Relaxed structures from a DFT study of the coincidence interface of RhAl(110) with O-terminated α-quartz SiO2(0001)

They can include metastable forms and reference structures, such as a clean host or a free molecule. Learned potentials proposed many of the starting structures, and made any amorphous part.

A slab (Al42O72Rh42Si30), relaxed in r2SCAN with the first 18 atoms held:
186
Lattice="0 8.4245 0 -14.8926 0 0 0 0 30.2454" pbc="T T F"
Si -10.457 2.583 23.079
Si -5.493 2.583 23.079
Si -0.529 2.583 23.079
Si -12.94 6.795 23.079
Si -7.975 6.795 23.079
Si -3.011 6.795 23.079
O -11.931 2.348 23.718
O -6.967 2.348 23.718
O -2.003 2.348 23.718
O -14.413 6.56 23.718
O -9.449 6.56 23.718
O -4.485 6.56 23.718
O -14.413 3.079 24.245
O -9.449 3.079 24.245
O -4.485 3.079 24.245
O -11.931 7.292 24.245
O -6.967 7.292 24.245
O -2.003 7.292 24.245
Al -12.509 2.529 6.081
Al -9.487 2.532 6.083
Al -6.486 2.538 6.106
Al -3.506 2.526 6.139
Al -0.573 2.523 6.128
Al -12.505 6.741 6.1
Al -6.477 6.746 6.101
Al -3.514 6.744 6.117
Al -0.582 6.736 6.126
Al -9.485 6.751 6.079
Rh -10.999 0.425 6.217
Rh -7.99 0.43 6.216
Rh -10.99 4.643 6.196
Rh -7.985 4.64 6.223
Rh -13.986 0.414 6.268
Rh -5 0.434 6.255
Rh -2.035 0.419 6.289
Rh -13.987 4.636 6.254
Rh -4.999 4.642 6.262
Rh -2.043 4.625 6.299
Al -9.502 0.433 8.223
Rh -11.007 2.544 8.215
Rh -7.991 2.537 8.243
Al -12.481 4.634 8.224
Al -9.496 4.645 8.223
Rh -10.992 6.742 8.229
Rh -7.994 6.755 8.23
Al -12.488 0.425 8.264
Al -6.499 0.434 8.26
Al -3.51 0.421 8.307
Al -0.56 0.415 8.338
Rh -13.971 2.516 8.289
Rh -5.005 2.527 8.285
Rh -2.031 2.505 8.337
Al -6.49 4.644 8.266
Al -3.535 4.633 8.31
Al -0.563 4.624 8.315
Rh -13.983 6.739 8.293
Rh -2.046 6.738 8.324
Rh -4.996 6.761 8.281
Al -9.553 2.552 10.233
Rh -10.999 0.433 10.285
Rh -8.013 0.43 10.297
Rh -13.934 4.627 10.336
Rh -8.007 4.647 10.293
Rh -11.013 4.653 10.307
Al -12.487 6.745 10.293
Al -9.493 6.735 10.292
Al -6.49 6.765 10.297
Rh -13.956 0.41 10.421
Rh -4.977 0.43 10.372
Rh -2.046 0.395 10.441
Al -12.487 2.514 10.356
Al -6.467 2.515 10.354
Al -0.514 2.499 10.444
Al -3.524 2.554 10.397
Rh -5.027 4.644 10.356
Rh -2.029 4.594 10.38
Al -3.516 6.699 10.438
Al -0.574 6.73 10.423
Rh -8.092 2.56 12.176
Rh -10.959 2.461 12.262
Rh -5.065 6.621 12.347
Rh -7.994 6.806 12.254
Rh -10.999 6.904 12.252
Rh -13.884 2.609 12.422
Rh -5.003 2.685 12.367
Rh -13.875 6.7 12.4
Rh -2.068 6.707 12.442
Rh -1.985 2.469 12.453
Al -0.524 4.627 12.47
Rh -6.505 0.461 12.558
Rh -9.531 4.669 12.551
Al -0.534 0.313 12.769
Al -9.37 0.491 12.767
Al -3.732 0.472 12.777
Al -12.207 4.679 12.812
Al -6.725 4.694 12.751
Al -12.458 0.423 12.9
Al -9.57 6.622 14.25
Al -6.821 2.322 14.277
O -6.844 4.138 14.529
O -4.076 8.205 14.491
O -9.44 -0.001 14.574
O -12.728 1.118 14.559
O -0.334 0.546 14.711
O -12.353 4.772 14.702
Al -13.611 6.121 14.738
Al -1.441 2.028 14.776
O -2.419 5.156 14.764
Al -3.707 6.375 14.768
O -5.154 5.838 15.498
Si -13.807 0.534 15.59
O -7.661 1.685 15.616
O -0.04 5.668 15.714
O -10.147 5.866 15.661
O -2.701 1.555 15.841
Si -6.154 4.691 15.942
Si -3.729 0.382 16.009
Si -8.685 0.521 15.969
Si -11.27 4.781 15.984
Si -1.362 4.861 15.964
O -0.792 3.25 16.112
O -13.157 7.475 16.09
O -10.628 3.362 16.33
O -5.42 3.326 16.411
O -7.932 7.605 16.435
O -3.081 7.337 16.456
O -14.292 1.248 16.95
O -4.938 0.832 16.957
O -9.813 0.997 17.01
O -7.258 5.185 17.002
O -12.27 5.29 17.153
O -2.122 5.137 17.358
Si -10.296 2.418 17.634
Si -0.238 2.491 17.595
Si -5.282 2.285 17.667
Si -7.789 6.572 17.688
Si -12.809 6.723 17.657
Si -2.825 6.499 17.895
O -11.677 2.241 18.422
O -6.663 2.191 18.45
O -1.552 2.179 18.425
O -9.22 6.41 18.39
O -14.212 6.636 18.38
O -9.137 3.052 18.544
O -14.081 3.298 18.475
O -4.255 6.289 18.54
O -11.659 7.432 18.502
O -4.07 2.824 18.554
O -6.702 7.177 18.694
O -1.805 7.36 18.755
Si -2.722 2.741 19.444
Si -7.79 2.838 19.439
Si -12.774 2.912 19.417
Si -10.304 7.097 19.398
Si -5.341 7.008 19.545
Si -0.388 7.104 19.526
O -4.807 0.032 19.986
O -9.782 0.078 19.961
O -2.353 4.202 20.003
O -12.282 4.311 19.999
O -7.309 4.275 19.982
O -14.821 0.093 20.081
O -2.917 1.703 20.633
O -8.006 1.811 20.643
O -13.062 1.855 20.577
O -0.529 5.95 20.61
O -10.551 6.068 20.595
O -5.533 6.026 20.779
Si -8.936 0.631 21.258
Si -3.939 0.611 21.265
Si -13.89 0.658 21.301
Si -6.488 4.824 21.301
Si -1.488 4.809 21.269
Si -11.411 4.867 21.271
O -5.552 3.643 21.826
O -0.555 3.63 21.811
O -10.491 3.681 21.831
O -3.038 7.84 21.817
O -12.955 7.891 21.825
O -8.02 7.866 21.821
O -14.849 1.205 22.443
O -9.935 1.218 22.355
O -4.921 1.232 22.352
O -12.404 5.43 22.381
O -7.497 5.395 22.393
O -2.463 5.424 22.366

A slab (Al42O72Rh42Si30), relaxed in r2SCAN with the first 18 atoms held:
186
Lattice="0 8.4245 0 -14.8926 0 0 0 0 30.2454" pbc="T T F"
Si -10.457 2.583 23.079
Si -5.493 2.583 23.079
Si -0.529 2.583 23.079
Si -12.94 6.795 23.079
Si -7.975 6.795 23.079
Si -3.011 6.795 23.079
O -11.931 2.348 23.718
O -6.967 2.348 23.718
O -2.003 2.348 23.718
O -14.413 6.56 23.718
O -9.449 6.56 23.718
O -4.485 6.56 23.718
O -14.413 3.079 24.245
O -9.449 3.079 24.245
O -4.485 3.079 24.245
O -11.931 7.292 24.245
O -6.967 7.292 24.245
O -2.003 7.292 24.245
Al -12.519 2.878 6.182
Al -9.525 2.876 6.179
Al -6.527 2.879 6.184
Al -3.536 2.875 6.217
Al -0.581 2.873 6.22
Al -12.525 7.089 6.207
Al -9.522 7.094 6.195
Al -6.519 7.091 6.186
Al -3.539 7.089 6.195
Al -0.591 7.088 6.214
Rh -11.027 0.767 6.331
Rh -8.027 0.771 6.316
Rh -5.033 0.779 6.329
Rh -11.016 4.988 6.312
Rh -8.019 4.986 6.313
Rh -5.033 4.983 6.324
Rh -14.002 0.771 6.383
Rh -2.058 0.772 6.369
Rh -14.002 4.987 6.358
Rh -2.061 4.976 6.365
Al -9.525 0.769 8.331
Al -6.53 0.771 8.344
Rh -11.024 2.88 8.331
Rh -8.015 2.876 8.335
Al -12.505 4.98 8.336
Al -9.511 4.985 8.324
Al -6.519 4.985 8.336
Rh -8.015 7.094 8.345
Rh -5.034 7.1 8.347
Al -12.511 0.765 8.38
Al -3.547 0.761 8.372
Al -0.586 0.756 8.428
Rh -13.986 2.872 8.408
Rh -5.04 2.87 8.36
Rh -2.06 2.855 8.407
Al -3.567 4.975 8.361
Al -0.586 4.973 8.397
Rh -14.011 7.086 8.405
Rh -11.018 7.081 8.353
Rh -2.076 7.078 8.396
Rh -11.019 0.761 10.396
Rh -8.029 0.764 10.404
Rh -5.01 0.772 10.445
Al -9.531 2.883 10.35
Rh -2.072 4.933 10.433
Rh -11.025 4.972 10.393
Rh -8.005 4.98 10.393
Rh -5.056 4.984 10.401
Al -12.537 7.08 10.424
Al -9.501 7.064 10.409
Al -6.479 7.101 10.435
Rh -2.094 0.728 10.506
Al -12.503 2.848 10.468
Al -0.536 2.844 10.479
Al -6.51 2.85 10.455
Al -3.577 2.891 10.465
Rh -13.957 4.994 10.476
Al -3.572 7.046 10.493
Al -0.632 7.07 10.523
Rh -13.996 0.719 10.563
Rh -8.095 2.857 12.326
Rh -11.058 7.21 12.335
Rh -10.938 2.778 12.359
Rh -7.979 7.14 12.366
Rh -2.024 2.797 12.464
Rh -13.958 2.912 12.48
Rh -5.022 3.154 12.524
Al -0.612 4.937 12.533
Rh -5.02 6.855 12.501
Rh -2.165 6.915 12.494
Rh -9.544 4.989 12.607
Rh -13.967 6.981 12.569
Rh -6.518 0.814 12.668
Al -0.642 0.738 12.761
Al -9.408 0.761 12.847
Al -3.835 0.939 12.807
Al -12.227 4.955 12.822
Al -12.411 0.83 12.931
Al -6.808 5.006 12.907
Al -3.9 5.037 13.955
Al -9.678 6.761 14.335
O -4.11 8.415 14.294
O -0.036 8.375 14.329
O -9.471 0.119 14.615
Al -6.525 2.6 14.574
O -12.713 1.201 14.67
O -7.056 4.402 14.658
O -12.426 4.809 14.728
Al -1.915 2.69 14.812
Al -13.714 6.084 14.822
O -2.554 4.407 15.041
O -4.881 5.649 15.333
Si -13.845 0.419 15.483
O -7.647 1.751 15.555
O -0.326 5.771 15.557
O -10.264 5.96 15.723
Si -3.704 0.338 15.843
O -2.655 1.54 15.794
Si -6.1 4.838 15.947
Si -8.645 0.605 15.976
Si -11.333 4.811 16.013
O -13.168 7.395 16.082
O -5.567 3.269 16.234
Si -1.436 4.852 16.167
O -0.757 3.322 16.265
O -10.64 3.411 16.342
O -7.915 7.662 16.428
O -2.993 7.471 16.481
O -4.945 0.847 16.789
O -14.56 1.084 16.76
O -9.746 1.058 17.048
O -7.016 5.37 17.135
O -12.374 5.237 17.188
O -2.162 5.265 17.503
Si -5.289 2.246 17.56
Si -0.29 2.349 17.58
Si -10.266 2.473 17.643
Si -12.863 6.699 17.677
Si -7.767 6.696 17.738
Si -2.892 6.678 17.888
O -14.3 6.653 18.343
O -1.6 2.124 18.442
O -6.653 2.202 18.379
O -4.08 2.856 18.415
O -14.058 3.058 18.449
O -9.222 6.439 18.359
O -11.613 2.23 18.459
O -9.1 3.137 18.52
O -4.356 6.429 18.466
O -11.694 7.401 18.498
O -6.794 7.359 18.812
O -1.891 7.438 18.873
Si -2.775 2.749 19.404
Si -12.758 2.844 19.432
Si -7.761 2.842 19.408
Si -10.326 7.079 19.387
Si -0.444 7.122 19.539
Si -5.385 7.08 19.561
O -9.819 0.052 19.976
O -4.832 0.081 20.024
O -2.39 4.195 19.987
O -12.354 4.281 20
O -7.268 4.259 19.979
O -14.793 0.089 20.082
O -10.573 6.014 20.545
O -12.997 1.814 20.621
O -8.005 1.779 20.573
O -2.998 1.756 20.624
O -0.542 5.935 20.594
O -5.522 6.032 20.75
Si -8.937 0.624 21.242
Si -1.514 4.797 21.248
Si -13.878 0.645 21.316
Si -3.947 0.629 21.291
Si -11.449 4.84 21.254
Si -6.464 4.83 21.297
O -5.531 3.646 21.827
O -0.579 3.622 21.802
O -10.516 3.667 21.817
O -12.946 7.877 21.828
O -8.021 7.866 21.818
O -3.028 7.866 21.832
O -9.911 1.232 22.347
O -2.478 5.429 22.347
O -14.846 1.204 22.444
O -4.928 1.218 22.395
O -12.411 5.427 22.377
O -7.481 5.403 22.381

A slab (Al42O72Rh42Si30), relaxed in r2SCAN with the first 18 atoms held:
186
Lattice="0 8.4245 0 -14.8926 0 0 0 0 30.2454" pbc="T T F"
Si -11.881 1.629 23.079
Si -6.917 1.629 23.079
Si -1.953 1.629 23.079
Si -14.364 5.841 23.079
Si -9.399 5.841 23.079
Si -4.435 5.841 23.079
O -10.408 1.864 23.718
O -5.444 1.864 23.718
O -0.479 1.864 23.718
O -12.89 6.077 23.718
O -7.926 6.077 23.718
O -2.961 6.077 23.718
O -12.89 1.133 24.245
O -7.926 1.133 24.245
O -2.961 1.133 24.245
O -10.408 5.345 24.245
O -5.444 5.345 24.245
O -0.479 5.345 24.245
Al -14.022 1.112 6.427
Al -11.08 1.109 6.404
Al -8.092 1.106 6.365
Al -5.087 1.106 6.368
Al -2.086 1.112 6.39
Al -14.021 5.334 6.437
Al -11.073 5.327 6.422
Al -8.103 5.323 6.392
Al -5.078 5.329 6.379
Al -2.089 5.332 6.415
Rh -9.586 3.219 6.536
Rh -6.594 3.212 6.483
Rh -3.586 3.218 6.503
Rh -6.593 7.428 6.503
Rh -3.587 7.429 6.531
Rh -12.546 3.216 6.583
Rh -0.605 3.226 6.571
Rh -12.544 7.437 6.588
Rh -9.584 7.418 6.551
Rh -0.611 7.434 6.58
Rh -9.574 1.121 8.546
Rh -6.597 1.116 8.511
Rh -3.596 1.115 8.538
Al -8.09 3.223 8.524
Al -5.097 3.222 8.486
Al -2.119 3.232 8.534
Rh -6.584 5.314 8.51
Al -8.08 7.423 8.54
Al -5.099 7.43 8.526
Rh -12.538 1.108 8.635
Rh -0.62 1.115 8.605
Al -14.019 3.233 8.594
Al -11.041 3.23 8.587
Rh -12.537 5.341 8.618
Rh -9.575 5.311 8.609
Rh -3.603 5.33 8.563
Rh -0.62 5.347 8.63
Al -14.032 7.436 8.617
Al -11.048 7.425 8.603
Al -2.108 7.434 8.583
Al -10.975 1.12 10.646
Al -8.119 1.097 10.578
Al -5.098 1.129 10.573
Al -2.121 1.116 10.641
Rh -6.59 3.215 10.56
Rh -3.612 3.245 10.58
Rh -0.652 3.241 10.639
Al -8.04 5.342 10.614
Rh -9.566 7.429 10.644
Rh -6.58 7.435 10.555
Rh -3.609 7.431 10.617
Al -14.062 1.125 10.689
Rh -12.519 3.243 10.651
Rh -9.534 3.241 10.741
Al -14.017 5.34 10.724
Al -5.146 5.324 10.655
Al -2.108 5.357 10.695
Rh -12.537 7.416 10.715
Al -11.056 5.329 10.765
Rh -0.626 7.462 10.762
Rh -6.65 0.946 12.529
Rh -3.657 1.077 12.54
Rh -12.479 1.177 12.603
Rh -3.678 5.443 12.588
Rh -6.673 5.592 12.636
Rh -9.51 1.079 12.678
Rh -0.695 1.23 12.707
Rh -0.585 5.337 12.703
Rh -9.497 5.513 12.72
Al -14.023 3.216 12.754
Al -2.392 3.225 12.823
Rh -5.191 3.266 12.82
Rh -12.555 5.292 12.807
Al -7.805 3.127 12.85
Al -14.027 7.53 12.989
Al -11.127 7.463 13.003
Al -2.173 7.456 12.983
Al -10.868 3.14 13.065
Al -5.078 7.468 13.067
Al -8.166 7.636 13.873
O -7.797 4.005 14.42
O -2.665 4.031 14.471
Al -5.539 1.483 14.649
Rh -0.744 3.29 14.67
O -1.777 7.132 14.681
O -5.018 8.124 14.84
O -9.279 0.413 14.923
Al -13.076 1.047 14.862
O -10.254 3.427 14.892
Al -10.834 5.326 14.888
O -14.349 8.211 14.893
O -11.19 7.126 14.957
O -12.504 4.873 15.147
O -7.334 6.941 15.313
O -13.87 2.527 15.433
O -4.677 2.653 15.546
Si -8.807 3.781 15.646
Si -0.868 7.901 15.754
Si -3.545 3.727 15.851
Si -10.451 8.263 15.86
Si -6.135 7.729 15.998
Si -13.272 3.882 16.143
O -11.748 0.881 16.248
O -6.645 0.895 16.238
O -1.651 0.788 16.296
O -9.502 5.204 16.276
O -4.239 5.07 16.392
O -14.573 4.611 16.726
O -8.052 2.993 16.837
O -2.425 3.178 16.886
O -0.354 7.107 17.046
O -12.246 3.298 17.237
O -9.929 7.574 17.21
O -5.357 7.223 17.277
Si -2.063 1.738 17.574
Si -7.143 1.815 17.563
Si -11.956 1.792 17.735
Si -9.471 6.102 17.732
Si -14.608 5.847 17.811
Si -4.539 5.897 17.765
O -5.781 2.145 18.329
O -7.986 6.048 18.271
O -13.083 6.1 18.274
O -3.34 1.208 18.391
O -10.527 1.777 18.384
O -3.13 6.227 18.443
O -13.175 1.12 18.499
O -0.752 1.939 18.459
O -8.104 1.016 18.559
O -5.56 5.144 18.745
O -10.587 5.454 18.66
O -0.662 5.385 18.985
Si -4.659 1.449 19.338
Si -12.022 5.615 19.439
Si -14.514 1.341 19.459
Si -9.432 1.255 19.486
Si -6.973 5.509 19.469
Si -2.138 5.623 19.602
O -5.132 0.024 19.912
O -7.568 4.134 20.012
O -12.462 4.192 20.021
O -0.079 8.331 20.008
O -2.654 4.185 20.051
O -9.923 8.275 20.056
O -14.239 2.417 20.594
O -9.309 2.379 20.601
O -4.424 2.436 20.561
O -11.916 6.726 20.572
O -6.862 6.659 20.561
O -2.027 6.703 20.763
Si -5.931 7.831 21.222
Si -13.364 3.607 21.277
Si -8.439 3.579 21.286
Si -3.526 3.574 21.293
Si -10.924 7.804 21.281
Si -0.98 7.819 21.3
O -11.816 0.608 21.775
O -6.872 0.563 21.81
O -1.869 0.624 21.787
O -4.464 4.74 21.85
O -14.316 4.774 21.813
O -9.374 4.766 21.812
O -4.941 7.204 22.303
O -12.402 3.017 22.395
O -7.461 3.005 22.396
O -2.545 2.99 22.399
O -14.888 7.223 22.392
O -9.997 7.194 22.409

A slab (Al43O72Rh43Si30), relaxed in r2SCAN with the first 18 atoms held:
188
Lattice="0 8.4245 0 -14.8926 0 0 0 0 30.2454" pbc="T T F"
Si -10.457 2.583 23.079
Si -5.493 2.583 23.079
Si -0.529 2.583 23.079
Si -12.94 6.795 23.079
Si -7.975 6.795 23.079
Si -3.011 6.795 23.079
O -11.931 2.348 23.718
O -6.967 2.348 23.718
O -2.003 2.348 23.718
O -14.413 6.56 23.718
O -9.449 6.56 23.718
O -4.485 6.56 23.718
O -14.413 3.079 24.245
O -9.449 3.079 24.245
O -4.485 3.079 24.245
O -11.931 7.292 24.245
O -6.967 7.292 24.245
O -2.003 7.292 24.245
Al -12.606 2.482 5.99
Al -9.615 2.483 5.985
Al -6.6 2.483 6.001
Al -3.611 2.474 6.023
Al -0.673 2.476 6.032
Al -12.612 6.694 5.996
Al -9.612 6.699 5.964
Al -6.6 6.692 5.979
Al -3.616 6.691 6.001
Al -0.671 6.69 6.019
Rh -11.111 0.379 6.128
Rh -8.11 0.382 6.104
Rh -5.112 0.377 6.13
Rh -11.101 4.593 6.109
Rh -8.104 4.584 6.113
Rh -5.109 4.583 6.136
Rh -14.087 0.37 6.171
Rh -2.141 0.371 6.177
Rh -14.088 4.588 6.158
Rh -2.146 4.578 6.176
Al -9.613 0.386 8.132
Al -6.613 0.382 8.132
Rh -11.11 2.496 8.14
Rh -8.108 2.483 8.139
Al -12.585 4.588 8.14
Al -9.606 4.593 8.135
Al -6.604 4.582 8.141
Rh -11.104 6.695 8.134
Rh -8.118 6.706 8.103
Rh -5.108 6.702 8.144
Al -12.592 0.381 8.179
Al -3.625 0.372 8.193
Al -0.666 0.373 8.229
Rh -14.072 2.476 8.192
Rh -5.106 2.465 8.163
Rh -2.147 2.466 8.219
Al -3.639 4.577 8.182
Al -0.669 4.577 8.21
Rh -14.084 6.694 8.192
Rh -2.15 6.691 8.206
Al -6.625 6.699 10.119
Rh -11.093 0.389 10.209
Rh -8.111 0.377 10.195
Rh -5.117 0.382 10.247
Al -9.639 2.507 10.172
Al -6.582 2.484 10.21
Rh -14.038 4.592 10.247
Rh -11.122 4.604 10.232
Rh -8.116 4.608 10.186
Rh -5.118 4.573 10.205
Al -12.584 6.708 10.216
Al -9.629 6.685 10.186
Rh -14.064 0.364 10.307
Rh -2.158 0.388 10.312
Al -12.594 2.465 10.272
Al -0.622 2.47 10.309
Rh -2.139 4.552 10.269
Al -3.617 6.664 10.289
Al -0.675 6.691 10.301
Al -3.633 2.496 10.353
Rh -8.113 2.548 12.103
Rh -8.083 6.755 12.133
Rh -11.066 2.416 12.188
Rh -5.253 6.557 12.191
Rh -11.1 6.863 12.193
Rh -14.029 2.526 12.315
Rh -13.993 6.669 12.307
Rh -2.201 6.69 12.305
Rh -2.047 2.39 12.417
Rh -5.127 2.632 12.408
Al -0.655 4.595 12.369
Rh -6.647 0.443 12.536
Rh -9.652 4.629 12.46
Al -0.625 0.244 12.654
Al -3.885 0.339 12.712
Al -9.464 0.468 12.688
Al -12.345 4.621 12.743
Al -6.854 4.696 12.84
Al -12.567 0.394 12.888
Al -6.902 2.353 14.241
Al -3.608 3.144 14.187
Al -9.497 6.61 14.187
Al -4.015 6.248 14.286
Rh -6.645 7.193 14.316
O -9.557 0.023 14.529
O -12.789 0.982 14.594
O -6.981 4.159 14.644
Al -13.809 6.063 14.641
O -3.962 8.118 14.573
Al -1.285 2.04 14.679
O -12.506 4.756 14.667
O -0.438 0.481 14.78
O -2.94 4.713 14.953
O -0.434 5.622 15.334
O -2.946 1.884 15.485
O -10.245 5.86 15.538
O -5.29 5.971 15.54
Si -13.892 0.447 15.611
O -7.741 1.721 15.594
Si -8.784 0.561 15.895
Si -11.361 4.777 15.901
Si -3.677 0.488 15.988
Si -6.254 4.745 16.001
Si -1.599 4.785 15.969
O -13.362 7.339 16.083
O -0.866 3.238 16.172
O -10.688 3.369 16.268
O -7.958 7.635 16.347
O -5.354 3.481 16.455
O -2.753 7.85 16.752
O -4.938 0.967 16.864
O -9.874 0.999 16.988
O -14.315 1.229 16.962
O -12.328 5.242 17.125
O -7.318 5.242 17.087
O -2.184 5.335 17.339
Si -10.35 2.442 17.585
Si -0.269 2.45 17.631
Si -5.284 2.364 17.669
Si -12.916 6.645 17.651
Si -7.858 6.659 17.69
Si -2.816 6.721 17.943
O -9.317 6.525 18.312
O -1.617 2.124 18.405
O -11.721 2.267 18.389
O -6.69 2.258 18.392
O -14.33 6.539 18.363
O -4.329 6.477 18.382
O -9.177 3.069 18.486
O -14.139 3.267 18.525
O -11.789 7.4 18.496
O -4.08 2.858 18.586
O -6.788 7.297 18.689
O -1.871 7.277 19.08
Si -7.842 2.843 19.403
Si -12.791 2.912 19.427
Si -10.406 7.119 19.38
Si -2.725 2.751 19.472
Si -5.39 7.07 19.491
Si -0.365 7.055 19.622
O -9.897 0.089 19.972
O -4.845 0.066 20.002
O -2.282 4.209 19.98
O -12.312 4.32 19.992
O -7.373 4.262 19.991
O -14.725 0.062 20.062
O -10.565 6.045 20.547
O -8.046 1.762 20.557
O -13.027 1.861 20.6
O -5.542 5.986 20.644
O -2.936 1.724 20.662
O -0.401 5.921 20.733
Si -8.977 0.614 21.237
Si -3.954 0.615 21.281
Si -13.857 0.662 21.316
Si -6.49 4.817 21.268
Si -1.455 4.808 21.288
Si -11.422 4.86 21.263
O -5.557 3.635 21.805
O -0.551 3.603 21.806
O -10.499 3.675 21.817
O -3.051 7.843 21.82
O -12.919 7.901 21.84
O -8.057 7.851 21.795
O -2.466 5.427 22.346
O -14.851 1.201 22.43
O -9.929 1.224 22.357
O -4.934 1.224 22.37
O -12.401 5.433 22.376
O -7.458 5.417 22.378

A slab (Al44O72Rh44Si30), relaxed in r2SCAN with the first 18 atoms held:
190
Lattice="0 8.4245 0 -14.8926 0 0 0 0 30.2454" pbc="T T F"
Si -10.457 2.583 23.079
Si -5.493 2.583 23.079
Si -0.529 2.583 23.079
Si -12.94 6.795 23.079
Si -7.975 6.795 23.079
Si -3.011 6.795 23.079
O -11.931 2.348 23.718
O -6.967 2.348 23.718
O -2.003 2.348 23.718
O -14.413 6.56 23.718
O -9.449 6.56 23.718
O -4.485 6.56 23.718
O -14.413 3.079 24.245
O -9.449 3.079 24.245
O -4.485 3.079 24.245
O -11.931 7.292 24.245
O -6.967 7.292 24.245
O -2.003 7.292 24.245
Al -12.94 2.383 5.84
Al -7.084 2.39 5.849
Al -4.107 2.384 5.796
Al -1.061 2.383 5.789
Al -12.932 6.588 5.831
Al -4.111 6.592 5.798
Al -1.056 6.587 5.795
Rh -14.447 0.273 5.913
Rh -5.592 0.279 5.949
Rh -2.583 0.269 5.885
Al -10.005 2.386 5.865
Rh -14.449 4.487 5.942
Rh -2.58 4.488 5.917
Al -10.01 6.59 5.861
Al -7.084 6.591 5.853
Rh -11.473 0.274 5.997
Rh -8.543 0.278 6.016
Rh -11.48 4.48 6.037
Rh -8.549 4.491 6.041
Rh -5.585 4.491 5.981
Al -4.078 0.278 7.9
Al -1.079 0.274 7.867
Rh -2.584 2.384 7.922
Al -1.065 4.485 7.919
Rh -2.585 6.584 7.93
Al -12.956 0.277 7.961
Al -10.015 0.279 8.033
Al -7.066 0.281 8.008
Rh -14.466 2.375 7.958
Rh -5.574 2.385 8.004
Al -12.973 4.487 8.027
Al -7.071 4.493 8.029
Al -4.073 4.486 7.961
Rh -14.452 6.598 7.953
Rh -5.572 6.6 8
Rh -11.481 2.39 8.073
Rh -8.537 2.39 8.081
Al -10.014 4.494 8.105
Rh -11.483 6.583 8.063
Rh -8.544 6.599 8.084
Rh -2.556 0.274 9.934
Al -1.082 6.572 9.947
Rh -14.48 0.281 9.964
Rh -5.545 0.278 10.038
Al -4.062 2.376 10.031
Al -1.11 2.398 9.99
Rh -14.496 4.492 10.009
Rh -2.561 4.469 10.027
Al -4.056 6.594 10.042
Rh -11.507 0.266 10.103
Rh -8.558 0.292 10.143
Al -12.968 2.404 10.092
Rh -5.561 4.5 10.067
Al -12.951 6.581 10.118
Al -7.055 6.594 10.125
Al -10.002 2.399 10.191
Al -7.048 2.404 10.151
Rh -11.502 4.503 10.236
Rh -8.521 4.499 10.194
Al -10.021 6.594 10.22
Al -1.042 0.318 12.014
Rh -2.615 2.293 12.037
Rh -14.508 2.46 12.009
Rh -14.571 6.525 12.007
Rh -2.499 6.621 11.983
Al -13.172 0.235 12.146
Al -4.087 4.489 12.074
Rh -8.457 6.607 12.149
Al -4.105 0.234 12.243
Al -6.99 0.309 12.169
Rh -5.514 2.34 12.161
Rh -11.523 2.364 12.151
Rh -8.507 2.421 12.183
Rh -5.559 6.631 12.168
Rh -11.51 6.702 12.229
Al -13.051 4.604 12.512
Al -9.892 0.309 12.648
Al -10.019 4.529 12.587
Al -1.189 4.399 12.72
Al -6.971 4.49 12.687
Rh -2.421 0.168 13.923
Rh -3.702 5.816 14.04
Rh -11.902 0.356 14.073
Al -13.297 2.479 14.08
Rh -3.777 3.272 14.187
O -10.499 5.221 14.19
Al -0.264 7.074 14.253
O -9.677 0.023 14.409
O -12.749 4.155 14.382
O -6.97 4.106 14.489
O -1.827 4.32 14.451
Al -5.718 7.291 14.494
Al -6.229 2.233 14.634
O -0.2 0.197 15.025
O -7.775 1.63 15.145
O -5.388 0.438 15.24
O -3.063 1.633 15.299
Si -11.46 4.613 15.375
O -0.205 5.95 15.546
O -13.058 1.753 15.609
O -5.441 5.969 15.627
Si -8.819 0.542 15.698
Si -6.417 4.714 15.899
Si -1.2 4.762 15.915
O -10.66 3.424 16.118
Si -14.045 0.604 16.183
Si -4.011 0.648 16.158
O -7.98 7.665 16.26
O -5.63 3.315 16.379
O -3.175 7.708 16.399
O -13.007 7.828 16.439
O -0.46 3.485 16.534
O -12.078 5.507 16.561
O -9.828 1.098 16.84
O -2.429 5.262 16.857
O -7.504 5.183 16.966
O -14.872 1.084 17.452
O -4.597 1.215 17.527
Si -10.431 2.492 17.456
Si -12.728 6.649 17.525
Si -2.841 6.638 17.632
Si -7.848 6.677 17.573
Si -5.403 2.559 17.895
Si -0.473 2.562 17.882
O -11.838 2.313 18.226
O -14.103 6.325 18.3
O -9.229 6.542 18.335
O -6.877 2.292 18.399
O -1.982 2.46 18.399
O -4.191 6.448 18.449
O -9.346 3.098 18.493
O -6.66 7.218 18.494
O -1.642 7.193 18.525
O -11.688 7.174 18.613
O -4.436 3.401 18.834
O -14.289 3.164 18.895
Si -8.026 2.876 19.421
Si -10.313 7.032 19.443
Si -5.354 7.008 19.445
Si -0.266 6.976 19.38
Si -12.791 2.848 19.455
Si -3.01 2.989 19.547
O -9.908 0.04 20.029
O -12.226 4.246 19.995
O -7.501 4.272 20.016
O -14.699 8.395 19.974
O -4.953 0.001 20.072
O -2.427 4.357 20.111
O -12.878 1.728 20.594
O -8.157 1.802 20.59
O -3.174 1.813 20.611
O -5.591 5.919 20.58
O -10.412 5.961 20.623
O -0.475 5.958 20.593
Si -13.869 0.609 21.239
Si -6.541 4.79 21.247
Si -9.009 0.603 21.274
Si -4.031 0.602 21.284
Si -11.382 4.833 21.267
Si -1.437 4.868 21.302
O -10.466 3.646 21.831
O -5.602 3.605 21.786
O -0.546 3.659 21.837
O -12.954 7.872 21.845
O -8.04 7.867 21.816
O -3.064 7.862 21.815
O -14.87 1.237 22.32
O -9.946 1.184 22.425
O -4.967 1.187 22.432
O -12.371 5.436 22.368
O -7.447 5.415 22.4
O -2.385 5.451 22.44
